Relaxed structures from a DFT study of Ru vacancy in Ru (P63/mmc)

They can include metastable forms and reference structures, such as a clean host or a free molecule. Learned potentials proposed many of the starting structures, and made any amorphous part.

A periodic cell (Ru96), relaxed in r2SCAN:
96
Lattice="5.4085 -9.3677 0 -10.8169 0 0 0 0 -12.7859" pbc="T T T"
Ru -5.409 -7.806 -11.72
Ru -2.704 -7.806 -11.72
Ru 0 -7.806 -11.72
Ru 2.704 -7.806 -11.72
Ru -6.761 -5.465 -11.72
Ru -4.056 -5.465 -11.72
Ru -1.352 -5.465 -11.72
Ru 1.352 -5.465 -11.72
Ru -8.113 -3.123 -11.72
Ru -5.409 -3.123 -11.72
Ru -2.704 -3.123 -11.72
Ru 0 -3.123 -11.72
Ru -9.465 -0.781 -11.72
Ru -6.761 -0.781 -11.72
Ru -4.056 -0.781 -11.72
Ru -1.352 -0.781 -11.72
Ru -4.056 -8.587 -9.589
Ru -1.352 -8.587 -9.589
Ru 1.352 -8.587 -9.589
Ru 4.056 -8.587 -9.589
Ru -5.409 -6.245 -9.589
Ru -2.704 -6.245 -9.589
Ru 0 -6.245 -9.589
Ru 2.704 -6.245 -9.589
Ru -6.761 -3.903 -9.589
Ru -4.056 -3.903 -9.589
Ru -1.352 -3.903 -9.589
Ru 1.352 -3.903 -9.589
Ru -8.113 -1.561 -9.589
Ru -5.409 -1.561 -9.589
Ru -2.704 -1.561 -9.589
Ru 0 -1.561 -9.589
Ru -5.409 -7.806 -7.458
Ru -2.704 -7.806 -7.458
Ru 0 -7.806 -7.458
Ru 2.704 -7.806 -7.458
Ru -6.761 -5.465 -7.458
Ru -4.056 -5.465 -7.458
Ru -1.352 -5.465 -7.458
Ru 1.352 -5.465 -7.458
Ru -8.113 -3.123 -7.458
Ru -5.409 -3.123 -7.458
Ru -2.704 -3.123 -7.458
Ru 0 -3.123 -7.458
Ru -9.465 -0.781 -7.458
Ru -6.761 -0.781 -7.458
Ru -4.056 -0.781 -7.458
Ru -1.352 -0.781 -7.458
Ru -4.056 -8.587 -5.327
Ru -1.352 -8.587 -5.327
Ru 1.352 -8.587 -5.327
Ru 4.056 -8.587 -5.327
Ru -5.409 -6.245 -5.327
Ru -2.704 -6.245 -5.327
Ru 0 -6.245 -5.327
Ru 2.704 -6.245 -5.327
Ru -6.761 -3.903 -5.327
Ru -4.056 -3.903 -5.327
Ru -1.352 -3.903 -5.327
Ru 1.352 -3.903 -5.327
Ru -8.113 -1.561 -5.327
Ru -5.409 -1.561 -5.327
Ru -2.704 -1.561 -5.327
Ru 0 -1.561 -5.327
Ru -5.409 -7.806 -3.196
Ru -2.704 -7.806 -3.196
Ru 0 -7.806 -3.196
Ru 2.704 -7.806 -3.196
Ru -6.761 -5.465 -3.196
Ru -4.056 -5.465 -3.196
Ru -1.352 -5.465 -3.196
Ru 1.352 -5.465 -3.196
Ru -8.113 -3.123 -3.196
Ru -5.409 -3.123 -3.196
Ru -2.704 -3.123 -3.196
Ru 0 -3.123 -3.196
Ru -9.465 -0.781 -3.196
Ru -6.761 -0.781 -3.196
Ru -4.056 -0.781 -3.196
Ru -1.352 -0.781 -3.196
Ru -4.056 -8.587 -1.065
Ru -1.352 -8.587 -1.065
Ru 1.352 -8.587 -1.065
Ru 4.056 -8.587 -1.065
Ru -5.409 -6.245 -1.065
Ru -2.704 -6.245 -1.065
Ru 0 -6.245 -1.065
Ru 2.704 -6.245 -1.065
Ru -6.761 -3.903 -1.065
Ru -4.056 -3.903 -1.065
Ru -1.352 -3.903 -1.065
Ru 1.352 -3.903 -1.065
Ru -8.113 -1.561 -1.065
Ru -5.409 -1.561 -1.065
Ru -2.704 -1.561 -1.065
Ru 0 -1.561 -1.065

A periodic cell (Ru95), relaxed in r2SCAN:
95
Lattice="5.4085 -9.3677 0 -10.8169 0 0 0 0 -12.7859" pbc="T T T"
Ru -5.41 -7.8 -11.71
Ru -2.704 -7.8 -11.711
Ru -0.002 -7.805 -11.72
Ru 2.705 -7.805 -11.72
Ru -6.756 -5.468 -11.711
Ru -4.057 -5.464 -11.718
Ru -1.357 -5.468 -11.71
Ru 1.352 -5.463 -11.724
Ru -8.109 -3.124 -11.72
Ru -5.403 -3.124 -11.71
Ru -2.711 -3.124 -11.71
Ru -0.004 -3.124 -11.72
Ru -9.465 -0.776 -11.72
Ru -6.761 -0.781 -11.724
Ru -4.057 -0.781 -11.721
Ru -1.352 -0.781 -11.724
Ru -4.057 -8.581 -9.576
Ru -1.349 -8.59 -9.589
Ru 1.352 -8.587 -9.595
Ru 4.052 -8.59 -9.589
Ru -5.378 -6.227 -9.577
Ru -2.736 -6.227 -9.577
Ru 0.004 -6.246 -9.589
Ru 2.699 -6.246 -9.589
Ru -6.756 -3.906 -9.576
Ru -4.056 -3.938 -9.577
Ru -1.357 -3.906 -9.576
Ru 1.352 -3.902 -9.594
Ru -8.113 -1.561 -9.594
Ru -5.41 -1.556 -9.589
Ru -2.704 -1.556 -9.589
Ru 0 -1.561 -9.594
Ru -5.406 -7.797 -7.46
Ru -2.707 -7.797 -7.46
Ru 0.005 -7.809 -7.46
Ru 2.699 -7.809 -7.46
Ru -6.752 -5.466 -7.46
Ru -1.362 -5.466 -7.46
Ru 1.352 -5.464 -7.46
Ru -8.114 -3.121 -7.46
Ru -5.402 -3.129 -7.46
Ru -2.711 -3.129 -7.459
Ru 0.001 -3.122 -7.46
Ru -9.465 -0.781 -7.46
Ru -6.761 -0.78 -7.46
Ru -4.057 -0.774 -7.46
Ru -1.352 -0.78 -7.46
Ru -4.057 -8.581 -5.343
Ru -1.349 -8.59 -5.33
Ru 1.352 -8.587 -5.324
Ru 4.052 -8.59 -5.33
Ru -5.378 -6.227 -5.342
Ru -2.735 -6.227 -5.342
Ru 0.004 -6.246 -5.33
Ru 2.699 -6.246 -5.33
Ru -6.756 -3.906 -5.343
Ru -4.057 -3.938 -5.342
Ru -1.357 -3.906 -5.343
Ru 1.352 -3.902 -5.325
Ru -8.113 -1.561 -5.325
Ru -5.41 -1.556 -5.33
Ru -2.704 -1.556 -5.33
Ru 0 -1.561 -5.325
Ru -5.41 -7.8 -3.209
Ru -2.704 -7.8 -3.209
Ru -0.002 -7.805 -3.199
Ru 2.705 -7.805 -3.199
Ru -6.756 -5.468 -3.209
Ru -4.057 -5.464 -3.202
Ru -1.357 -5.468 -3.209
Ru 1.352 -5.463 -3.195
Ru -8.109 -3.124 -3.2
Ru -5.403 -3.124 -3.209
Ru -2.71 -3.124 -3.209
Ru -0.004 -3.124 -3.2
Ru -9.465 -0.776 -3.2
Ru -6.761 -0.781 -3.195
Ru -4.057 -0.782 -3.199
Ru -1.352 -0.781 -3.195
Ru -4.057 -8.581 -1.067
Ru -1.355 -8.585 -1.067
Ru 1.352 -8.587 -1.067
Ru 4.059 -8.585 -1.067
Ru -5.409 -6.245 -1.067
Ru -2.705 -6.245 -1.067
Ru -0.003 -6.243 -1.067
Ru 2.707 -6.243 -1.067
Ru -6.756 -3.905 -1.067
Ru -4.057 -3.903 -1.067
Ru -1.357 -3.905 -1.067
Ru 1.352 -3.903 -1.067
Ru -8.113 -1.561 -1.067
Ru -5.409 -1.564 -1.066
Ru -2.704 -1.564 -1.067
Ru -0.001 -1.561 -1.067

A periodic cell (Ru250), relaxed in r2SCAN:
250
Lattice="6.7606 -11.7096 0 -13.5211 0 0 0 0 -21.3098" pbc="T T T"
Ru -6.761 -10.148 -20.244
Ru -4.056 -10.148 -20.244
Ru -1.352 -10.148 -20.244
Ru 1.352 -10.148 -20.244
Ru 4.056 -10.148 -20.244
Ru -8.113 -7.806 -20.244
Ru -5.408 -7.806 -20.244
Ru -2.704 -7.806 -20.244
Ru 0 -7.806 -20.244
Ru 2.704 -7.806 -20.244
Ru -9.465 -5.465 -20.244
Ru -6.761 -5.465 -20.244
Ru -4.056 -5.465 -20.244
Ru -1.352 -5.465 -20.244
Ru 1.352 -5.465 -20.244
Ru -10.817 -3.123 -20.244
Ru -8.113 -3.123 -20.244
Ru -5.408 -3.123 -20.244
Ru -2.704 -3.123 -20.244
Ru 0 -3.123 -20.244
Ru -12.169 -0.781 -20.244
Ru -9.465 -0.781 -20.244
Ru -6.761 -0.781 -20.244
Ru -4.056 -0.781 -20.244
Ru -1.352 -0.781 -20.244
Ru -5.408 -10.929 -18.113
Ru -2.704 -10.929 -18.113
Ru 0 -10.929 -18.113
Ru 2.704 -10.929 -18.113
Ru 5.409 -10.929 -18.113
Ru -6.761 -8.587 -18.113
Ru -4.056 -8.587 -18.113
Ru -1.352 -8.587 -18.113
Ru 1.352 -8.587 -18.113
Ru 4.056 -8.587 -18.113
Ru -8.113 -6.245 -18.113
Ru -5.408 -6.245 -18.113
Ru -2.704 -6.245 -18.113
Ru 0 -6.245 -18.113
Ru 2.704 -6.245 -18.113
Ru -9.465 -3.903 -18.113
Ru -6.761 -3.903 -18.113
Ru -4.056 -3.903 -18.113
Ru -1.352 -3.903 -18.113
Ru 1.352 -3.903 -18.113
Ru -10.817 -1.561 -18.113
Ru -8.113 -1.561 -18.113
Ru -5.408 -1.561 -18.113
Ru -2.704 -1.561 -18.113
Ru 0 -1.561 -18.113
Ru -6.761 -10.148 -15.982
Ru -4.056 -10.148 -15.982
Ru -1.352 -10.148 -15.982
Ru 1.352 -10.148 -15.982
Ru 4.056 -10.148 -15.982
Ru -8.113 -7.806 -15.982
Ru -5.408 -7.806 -15.982
Ru -2.704 -7.806 -15.982
Ru 0 -7.806 -15.982
Ru 2.704 -7.806 -15.982
Ru -9.465 -5.465 -15.982
Ru -6.761 -5.465 -15.982
Ru -4.056 -5.465 -15.982
Ru -1.352 -5.465 -15.982
Ru 1.352 -5.465 -15.982
Ru -10.817 -3.123 -15.982
Ru -8.113 -3.123 -15.982
Ru -5.408 -3.123 -15.982
Ru -2.704 -3.123 -15.982
Ru 0 -3.123 -15.982
Ru -12.169 -0.781 -15.982
Ru -9.465 -0.781 -15.982
Ru -6.761 -0.781 -15.982
Ru -4.056 -0.781 -15.982
Ru -1.352 -0.781 -15.982
Ru -5.408 -10.929 -13.851
Ru -2.704 -10.929 -13.851
Ru 0 -10.929 -13.851
Ru 2.704 -10.929 -13.851
Ru 5.409 -10.929 -13.851
Ru -6.761 -8.587 -13.851
Ru -4.056 -8.587 -13.851
Ru -1.352 -8.587 -13.851
Ru 1.352 -8.587 -13.851
Ru 4.056 -8.587 -13.851
Ru -8.113 -6.245 -13.851
Ru -5.408 -6.245 -13.851
Ru -2.704 -6.245 -13.851
Ru 0 -6.245 -13.851
Ru 2.704 -6.245 -13.851
Ru -9.465 -3.903 -13.851
Ru -6.761 -3.903 -13.851
Ru -4.056 -3.903 -13.851
Ru -1.352 -3.903 -13.851
Ru 1.352 -3.903 -13.851
Ru -10.817 -1.561 -13.851
Ru -8.113 -1.561 -13.851
Ru -5.408 -1.561 -13.851
Ru -2.704 -1.561 -13.851
Ru 0 -1.561 -13.851
Ru -6.761 -10.148 -11.72
Ru -4.056 -10.148 -11.72
Ru -1.352 -10.148 -11.72
Ru 1.352 -10.148 -11.72
Ru 4.056 -10.148 -11.72
Ru -8.113 -7.806 -11.72
Ru -5.408 -7.806 -11.72
Ru -2.704 -7.806 -11.72
Ru 0 -7.806 -11.72
Ru 2.704 -7.806 -11.72
Ru -9.465 -5.465 -11.72
Ru -6.761 -5.465 -11.72
Ru -4.056 -5.465 -11.72
Ru -1.352 -5.465 -11.72
Ru 1.352 -5.465 -11.72
Ru -10.817 -3.123 -11.72
Ru -8.113 -3.123 -11.72
Ru -5.408 -3.123 -11.72
Ru -2.704 -3.123 -11.72
Ru 0 -3.123 -11.72
Ru -12.169 -0.781 -11.72
Ru -9.465 -0.781 -11.72
Ru -6.761 -0.781 -11.72
Ru -4.056 -0.781 -11.72
Ru -1.352 -0.781 -11.72
Ru -5.408 -10.929 -9.589
Ru -2.704 -10.929 -9.589
Ru 0 -10.929 -9.589
Ru 2.704 -10.929 -9.589
Ru 5.409 -10.929 -9.589
Ru -6.761 -8.587 -9.589
Ru -4.056 -8.587 -9.589
Ru -1.352 -8.587 -9.589
Ru 1.352 -8.587 -9.589
Ru 4.056 -8.587 -9.589
Ru -8.113 -6.245 -9.589
Ru -5.408 -6.245 -9.589
Ru -2.704 -6.245 -9.589
Ru 0 -6.245 -9.589
Ru 2.704 -6.245 -9.589
Ru -9.465 -3.903 -9.589
Ru -6.761 -3.903 -9.589
Ru -4.056 -3.903 -9.589
Ru -1.352 -3.903 -9.589
Ru 1.352 -3.903 -9.589
Ru -10.817 -1.561 -9.589
Ru -8.113 -1.561 -9.589
Ru -5.408 -1.561 -9.589
Ru -2.704 -1.561 -9.589
Ru 0 -1.561 -9.589
Ru -6.761 -10.148 -7.458
Ru -4.056 -10.148 -7.458
Ru -1.352 -10.148 -7.458
Ru 1.352 -10.148 -7.458
Ru 4.056 -10.148 -7.458
Ru -8.113 -7.806 -7.458
Ru -5.408 -7.806 -7.458
Ru -2.704 -7.806 -7.458
Ru 0 -7.806 -7.458
Ru 2.704 -7.806 -7.458
Ru -9.465 -5.465 -7.458
Ru -6.761 -5.465 -7.458
Ru -4.056 -5.465 -7.458
Ru -1.352 -5.465 -7.458
Ru 1.352 -5.465 -7.458
Ru -10.817 -3.123 -7.458
Ru -8.113 -3.123 -7.458
Ru -5.408 -3.123 -7.458
Ru -2.704 -3.123 -7.458
Ru 0 -3.123 -7.458
Ru -12.169 -0.781 -7.458
Ru -9.465 -0.781 -7.458
Ru -6.761 -0.781 -7.458
Ru -4.056 -0.781 -7.458
Ru -1.352 -0.781 -7.458
Ru -5.408 -10.929 -5.328
Ru -2.704 -10.929 -5.328
Ru 0 -10.929 -5.328
Ru 2.704 -10.929 -5.328
Ru 5.409 -10.929 -5.328
Ru -6.761 -8.587 -5.328
Ru -4.056 -8.587 -5.328
Ru -1.352 -8.587 -5.328
Ru 1.352 -8.587 -5.328
Ru 4.056 -8.587 -5.328
Ru -8.113 -6.245 -5.328
Ru -5.408 -6.245 -5.328
Ru -2.704 -6.245 -5.328
Ru 0 -6.245 -5.328
Ru 2.704 -6.245 -5.328
Ru -9.465 -3.903 -5.328
Ru -6.761 -3.903 -5.328
Ru -4.056 -3.903 -5.328
Ru -1.352 -3.903 -5.328
Ru 1.352 -3.903 -5.328
Ru -10.817 -1.561 -5.328
Ru -8.113 -1.561 -5.328
Ru -5.408 -1.561 -5.328
Ru -2.704 -1.561 -5.328
Ru 0 -1.561 -5.328
Ru -6.761 -10.148 -3.197
Ru -4.056 -10.148 -3.197
Ru -1.352 -10.148 -3.197
Ru 1.352 -10.148 -3.197
Ru 4.056 -10.148 -3.197
Ru -8.113 -7.806 -3.197
Ru -5.408 -7.806 -3.197
Ru -2.704 -7.806 -3.197
Ru 0 -7.806 -3.197
Ru 2.704 -7.806 -3.197
Ru -9.465 -5.465 -3.197
Ru -6.761 -5.465 -3.197
Ru -4.056 -5.465 -3.197
Ru -1.352 -5.465 -3.197
Ru 1.352 -5.465 -3.197
Ru -10.817 -3.123 -3.197
Ru -8.113 -3.123 -3.197
Ru -5.408 -3.123 -3.197
Ru -2.704 -3.123 -3.197
Ru 0 -3.123 -3.197
Ru -12.169 -0.781 -3.197
Ru -9.465 -0.781 -3.197
Ru -6.761 -0.781 -3.197
Ru -4.056 -0.781 -3.197
Ru -1.352 -0.781 -3.197
Ru -5.408 -10.929 -1.066
Ru -2.704 -10.929 -1.066
Ru 0 -10.929 -1.066
Ru 2.704 -10.929 -1.066
Ru 5.409 -10.929 -1.066
Ru -6.761 -8.587 -1.066
Ru -4.056 -8.587 -1.066
Ru -1.352 -8.587 -1.066
Ru 1.352 -8.587 -1.066
Ru 4.056 -8.587 -1.066
Ru -8.113 -6.245 -1.066
Ru -5.408 -6.245 -1.066
Ru -2.704 -6.245 -1.066
Ru 0 -6.245 -1.066
Ru 2.704 -6.245 -1.066
Ru -9.465 -3.903 -1.066
Ru -6.761 -3.903 -1.066
Ru -4.056 -3.903 -1.066
Ru -1.352 -3.903 -1.066
Ru 1.352 -3.903 -1.066
Ru -10.817 -1.561 -1.066
Ru -8.113 -1.561 -1.066
Ru -5.408 -1.561 -1.066
Ru -2.704 -1.561 -1.066
Ru 0 -1.561 -1.066

A periodic cell (Ru249), relaxed in r2SCAN:
249
Lattice="6.7606 -11.7096 0 -13.5211 0 0 0 0 -21.3098" pbc="T T T"
Ru -6.761 -10.143 -20.237
Ru -4.055 -10.143 -20.236
Ru -1.353 -10.148 -20.241
Ru 1.352 -10.147 -20.246
Ru 4.057 -10.148 -20.24
Ru -8.108 -7.81 -20.237
Ru -5.408 -7.806 -20.232
Ru -2.709 -7.81 -20.237
Ru -0.001 -7.806 -20.243
Ru 2.706 -7.806 -20.243
Ru -9.463 -5.466 -20.239
Ru -6.755 -5.467 -20.236
Ru -4.062 -5.467 -20.236
Ru -1.354 -5.466 -20.239
Ru 1.352 -5.465 -20.245
Ru -10.816 -3.122 -20.245
Ru -8.112 -3.124 -20.243
Ru -5.408 -3.123 -20.241
Ru -2.705 -3.124 -20.243
Ru 0 -3.122 -20.245
Ru -12.169 -0.778 -20.239
Ru -9.466 -0.779 -20.243
Ru -6.762 -0.781 -20.246
Ru -4.055 -0.781 -20.246
Ru -1.351 -0.779 -20.243
Ru -5.408 -10.922 -18.102
Ru -2.699 -10.928 -18.113
Ru 0.002 -10.93 -18.116
Ru 2.703 -10.93 -18.116
Ru 5.403 -10.928 -18.113
Ru -6.726 -8.567 -18.107
Ru -4.091 -8.567 -18.107
Ru -1.351 -8.592 -18.113
Ru 1.352 -8.582 -18.109
Ru 4.055 -8.592 -18.113
Ru -5.408 -6.285 -18.106
Ru -8.106 -6.249 -18.102
Ru -2.71 -6.249 -18.102
Ru 0 -6.246 -18.116
Ru 2.704 -6.246 -18.116
Ru -9.464 -3.903 -18.116
Ru -6.757 -3.899 -18.113
Ru -4.06 -3.9 -18.113
Ru -1.353 -3.903 -18.116
Ru 1.352 -3.903 -18.113
Ru -10.816 -1.561 -18.116
Ru -8.117 -1.564 -18.109
Ru -5.408 -1.559 -18.116
Ru -2.7 -1.564 -18.109
Ru -0.001 -1.561 -18.116
Ru -1.348 -10.151 -15.982
Ru 1.352 -10.151 -15.982
Ru 4.052 -10.151 -15.982
Ru -6.753 -10.131 -15.982
Ru -4.064 -10.132 -15.982
Ru -8.094 -7.808 -15.982
Ru -2.723 -7.808 -15.983
Ru -0.03 -7.804 -15.982
Ru 2.734 -7.804 -15.982
Ru -9.472 -5.46 -15.982
Ru -6.75 -5.48 -15.982
Ru -4.067 -5.48 -15.982
Ru -1.345 -5.46 -15.982
Ru 1.352 -5.47 -15.982
Ru -10.812 -3.12 -15.982
Ru -8.1 -3.15 -15.982
Ru -5.408 -3.117 -15.982
Ru -2.717 -3.15 -15.982
Ru -0.005 -3.12 -15.982
Ru -12.169 -0.789 -15.982
Ru -9.482 -0.756 -15.982
Ru -6.758 -0.779 -15.982
Ru -4.059 -0.779 -15.982
Ru -1.335 -0.756 -15.982
Ru -5.409 -10.922 -13.863
Ru -2.699 -10.928 -13.852
Ru 5.403 -10.928 -13.852
Ru -6.726 -8.567 -13.858
Ru -4.091 -8.567 -13.858
Ru -1.351 -8.592 -13.852
Ru 1.352 -8.582 -13.856
Ru 4.055 -8.592 -13.851
Ru -5.408 -6.285 -13.858
Ru -8.107 -6.249 -13.863
Ru -2.711 -6.249 -13.863
Ru -6.757 -3.899 -13.851
Ru -4.06 -3.899 -13.851
Ru 1.352 -3.903 -13.852
Ru -8.117 -1.564 -13.856
Ru -2.7 -1.564 -13.856
Ru 0.002 -10.93 -13.849
Ru 2.702 -10.93 -13.849
Ru 0 -6.246 -13.849
Ru 2.704 -6.246 -13.849
Ru -9.464 -3.903 -13.849
Ru -1.353 -3.903 -13.849
Ru -10.816 -1.561 -13.849
Ru -5.408 -1.559 -13.849
Ru -0.001 -1.561 -13.849
Ru -6.762 -10.143 -11.728
Ru -4.055 -10.143 -11.728
Ru -1.353 -10.148 -11.724
Ru 1.352 -10.147 -11.719
Ru 4.057 -10.148 -11.724
Ru -8.108 -7.81 -11.728
Ru -5.408 -7.806 -11.733
Ru -2.709 -7.81 -11.728
Ru -0.002 -7.806 -11.722
Ru 2.706 -7.806 -11.722
Ru -9.463 -5.466 -11.725
Ru -6.755 -5.467 -11.728
Ru -4.062 -5.467 -11.728
Ru -1.354 -5.466 -11.725
Ru 1.352 -5.465 -11.72
Ru -10.817 -3.123 -11.72
Ru -8.112 -3.124 -11.722
Ru -5.408 -3.123 -11.724
Ru -2.705 -3.124 -11.722
Ru 0 -3.123 -11.72
Ru -12.169 -0.778 -11.725
Ru -9.466 -0.78 -11.722
Ru -6.762 -0.781 -11.719
Ru -4.055 -0.781 -11.719
Ru -1.351 -0.78 -11.722
Ru -5.408 -10.926 -9.601
Ru -2.705 -10.929 -9.591
Ru -0.001 -10.928 -9.589
Ru 2.706 -10.928 -9.589
Ru 5.41 -10.929 -9.591
Ru -6.76 -8.587 -9.59
Ru -4.057 -8.587 -9.59
Ru -1.352 -8.586 -9.591
Ru 1.352 -8.588 -9.588
Ru 4.057 -8.586 -9.591
Ru -8.11 -6.247 -9.601
Ru -5.408 -6.246 -9.59
Ru -2.707 -6.247 -9.601
Ru -0.001 -6.246 -9.591
Ru 2.705 -6.246 -9.591
Ru -9.464 -3.904 -9.591
Ru -6.761 -3.904 -9.591
Ru -4.056 -3.904 -9.591
Ru -1.353 -3.904 -9.591
Ru 1.352 -3.903 -9.59
Ru -10.817 -1.56 -9.591
Ru -8.112 -1.561 -9.589
Ru -5.408 -1.563 -9.589
Ru -2.704 -1.561 -9.588
Ru 0 -1.56 -9.591
Ru -6.76 -10.148 -7.458
Ru -4.056 -10.148 -7.458
Ru -1.353 -10.148 -7.46
Ru 1.352 -10.149 -7.459
Ru 4.057 -10.148 -7.46
Ru -8.112 -7.807 -7.458
Ru -5.408 -7.806 -7.464
Ru -2.705 -7.807 -7.458
Ru 0 -7.806 -7.459
Ru 2.705 -7.806 -7.459
Ru -9.463 -5.466 -7.461
Ru -6.76 -5.465 -7.458
Ru -4.057 -5.465 -7.458
Ru -1.354 -5.466 -7.461
Ru 1.352 -5.465 -7.46
Ru -10.817 -3.123 -7.46
Ru -8.112 -3.123 -7.459
Ru -5.408 -3.123 -7.46
Ru -2.704 -3.123 -7.459
Ru 0 -3.123 -7.46
Ru -12.169 -0.778 -7.461
Ru -9.465 -0.78 -7.459
Ru -6.76 -0.781 -7.459
Ru -4.056 -0.781 -7.459
Ru -1.352 -0.78 -7.459
Ru -5.408 -10.929 -5.328
Ru -2.705 -10.929 -5.328
Ru -0.001 -10.928 -5.328
Ru 2.705 -10.928 -5.327
Ru 5.409 -10.93 -5.328
Ru -6.76 -8.587 -5.327
Ru -4.057 -8.587 -5.328
Ru -1.352 -8.586 -5.327
Ru 1.352 -8.587 -5.327
Ru 4.056 -8.586 -5.327
Ru -8.113 -6.245 -5.328
Ru -5.408 -6.245 -5.328
Ru -2.704 -6.245 -5.328
Ru 0 -6.244 -5.328
Ru 2.705 -6.245 -5.328
Ru -9.465 -3.904 -5.328
Ru -6.761 -3.904 -5.327
Ru -4.055 -3.904 -5.327
Ru -1.352 -3.904 -5.327
Ru 1.352 -3.903 -5.328
Ru -10.818 -1.561 -5.328
Ru -8.112 -1.561 -5.328
Ru -5.408 -1.562 -5.328
Ru -2.704 -1.561 -5.327
Ru 0.001 -1.561 -5.328
Ru -6.76 -10.148 -3.197
Ru -4.056 -10.148 -3.197
Ru -1.352 -10.148 -3.195
Ru 1.352 -10.148 -3.196
Ru 4.057 -10.148 -3.195
Ru -8.112 -7.807 -3.197
Ru -5.408 -7.806 -3.191
Ru -2.705 -7.807 -3.197
Ru 0 -7.806 -3.196
Ru 2.705 -7.806 -3.196
Ru -9.463 -5.465 -3.194
Ru -6.76 -5.465 -3.197
Ru -4.057 -5.465 -3.197
Ru -1.354 -5.465 -3.194
Ru 1.352 -5.465 -3.195
Ru -10.817 -3.122 -3.195
Ru -8.112 -3.123 -3.196
Ru -5.408 -3.123 -3.195
Ru -2.704 -3.123 -3.196
Ru 0 -3.123 -3.195
Ru -12.169 -0.778 -3.194
Ru -9.465 -0.78 -3.196
Ru -6.76 -0.78 -3.196
Ru -4.056 -0.78 -3.196
Ru -1.352 -0.78 -3.196
Ru -5.408 -10.926 -1.054
Ru -2.705 -10.929 -1.064
Ru -0.001 -10.928 -1.066
Ru 2.706 -10.928 -1.066
Ru 5.41 -10.929 -1.064
Ru -6.759 -8.587 -1.064
Ru -4.057 -8.586 -1.065
Ru -1.352 -8.586 -1.063
Ru 1.352 -8.587 -1.066
Ru 4.057 -8.586 -1.064
Ru -8.11 -6.246 -1.054
Ru -5.408 -6.246 -1.065
Ru -2.706 -6.247 -1.054
Ru -0.001 -6.245 -1.064
Ru 2.706 -6.245 -1.064
Ru -9.464 -3.904 -1.064
Ru -6.761 -3.904 -1.063
Ru -4.055 -3.904 -1.064
Ru -1.353 -3.904 -1.064
Ru 1.352 -3.903 -1.065
Ru -10.817 -1.56 -1.064
Ru -8.112 -1.561 -1.067
Ru -5.408 -1.563 -1.066
Ru -2.704 -1.561 -1.066
Ru 0.001 -1.56 -1.064
